Relaxed structures: In0.9375Ga0.0625As0.9375Sb0.0625/In0.625Ga0.375As0.75Sb0.25 on InAs(001)

Each layer is strained to the substrate's lattice, and an alloy is one quasirandom cell.

A superlattice of the two layers (As42Ga8In40Sb6), relaxed in r2SCAN:
96
Lattice="8.6069 0 0 0 8.6069 0 0 0 36.2202" pbc="T T T"
In 0.007 4.321 0.828
In 4.296 4.326 0.762
In 4.327 8.578 0.756
In 8.581 8.578 0.864
As 2.174 4.326 2.307
As 6.433 4.306 2.298
As 2.192 8.576 2.314
As 6.411 8.595 2.362
In 2.2 2.158 3.799
In 6.408 2.173 3.832
In 2.186 6.442 3.864
In 6.42 6.425 3.858
As 0.009 2.149 5.251
As 8.606 6.456 5.323
As 4.296 2.248 5.416
As 4.304 6.356 5.44
In 0.001 0.031 6.793
In 4.303 0.004 6.849
In 0.004 4.272 6.787
Ga 4.301 4.298 6.838
As 2.233 4.279 8.232
As 6.376 4.278 8.228
As 2.13 0.024 8.329
As 6.477 0.025 8.324
In 2.17 2.18 9.845
In 6.438 2.177 9.841
In 2.087 6.427 9.757
In 6.52 6.43 9.752
As 8.605 2.177 11.343
As 8.606 6.432 11.349
As 4.306 2.158 11.392
Sb 4.305 6.455 11.403
In 0.006 0.009 12.855
In 8.598 4.297 12.903
In 4.297 0.099 13.006
In 4.313 4.211 13.013
As 6.497 0.026 14.442
As 2.11 0.034 14.464
As 2.121 4.274 14.459
As 6.486 4.283 14.491
In 2.143 6.448 15.936
In 6.49 2.134 16.013
In 2.115 2.164 16.023
In 6.464 6.478 15.961
As 4.308 2.149 17.497
As 0.012 6.463 17.483
As 4.292 6.468 17.452
As 8.6 2.153 17.576
In 4.334 4.327 18.992
In 8.577 4.341 19.042
In 4.234 8.595 19.003
In 0.065 8.581 19.05
As 2.17 4.308 20.467
As 2.167 0.001 20.623
As 6.437 4.391 20.596
Sb 6.435 8.514 20.703
In 2.169 2.23 22.06
Ga 6.435 6.309 22.138
In 2.17 6.382 22.057
In 6.436 2.282 22.175
As 8.523 6.309 23.482
As 0.034 2.287 23.603
As 4.386 6.317 23.55
As 4.267 2.279 23.671
In 0.04 8.567 24.876
Ga 8.599 4.339 24.986
In 4.256 8.565 24.98
Ga 4.312 4.339 25.054
As 2.115 4.407 26.309
As 6.499 4.31 26.412
As 2.105 8.495 26.478
Sb 6.497 0.011 26.599
In 2.072 2.208 27.813
Ga 2.055 6.387 27.79
Ga 6.556 2.308 27.916
Ga 6.553 6.315 27.9
As 0.033 6.385 29.247
Sb 4.27 6.375 29.261
Sb 4.384 2.231 29.389
As 8.54 2.223 29.366
In 0.028 8.571 30.753
In 8.601 4.348 30.944
In 4.239 8.564 30.946
In 4.315 4.355 31.158
As 2.081 8.603 32.416
As 2.094 4.304 32.533
Sb 6.497 8.495 32.54
As 6.515 4.419 32.608
In 2.111 2.12 33.994
In 2.119 6.482 33.995
In 6.488 2.225 34.068
Ga 6.493 6.382 34.097
As 4.383 6.448 35.414
As 4.281 2.151 35.496
As 8.533 6.456 35.506
As 0.017 2.139 35.589
